Relaxed structures: Ni2In with Cu on 3 of 16 Ni sites and Pb on 4 of 8 In sites

The cell and atoms relaxed within their starting symmetry. The learned potential PET-MAD chose the sites of any additives.

The crystal (Cu3In4Ni13Pb4), relaxed in r2SCAN:
{"group": "Cm", "cell": {"a": 9.936, "b": 8.066, "c": 10.115, "beta": 119.03}, "sites": [["Cu", "2a", 0.4934, 0, 0.4727], ["Cu", "4b", 0.2584, 0.2497, 0.0243], ["In", "2a", 0.2257, 0.5, 0.2096], ["In", "2a", 0.226, 0, 0.2075], ["In", "4b", 0.0262, 0.2478, 0.2933], ["Ni", "2a", 0.0813, 0, 0.9212], ["Ni", "2a", 0.0818, 0.5, 0.9212], ["Ni", "2a", 0.2359, 0, 0.4741], ["Ni", "2a", 0.2455, 0.5, 0.484], ["Ni", "2a", 0.4156, 0.5, 0.0821], ["Ni", "2a", 0.4166, 0, 0.0828], ["Ni", "2a", 0.4898, 0.5, 0.465], ["Ni", "4b", 0.0158, 0.2501, 0.0275], ["Ni", "4b", 0.1638, 0.2489, 0.5795], ["Ni", "4b", 0.3363, 0.2497, 0.4172], ["Pb", "2a", 0.2668, 0.5, 0.7887], ["Pb", "2a", 0.2669, 0, 0.7868], ["Pb", "4b", 0.4768, 0.2521, 0.7104]]}
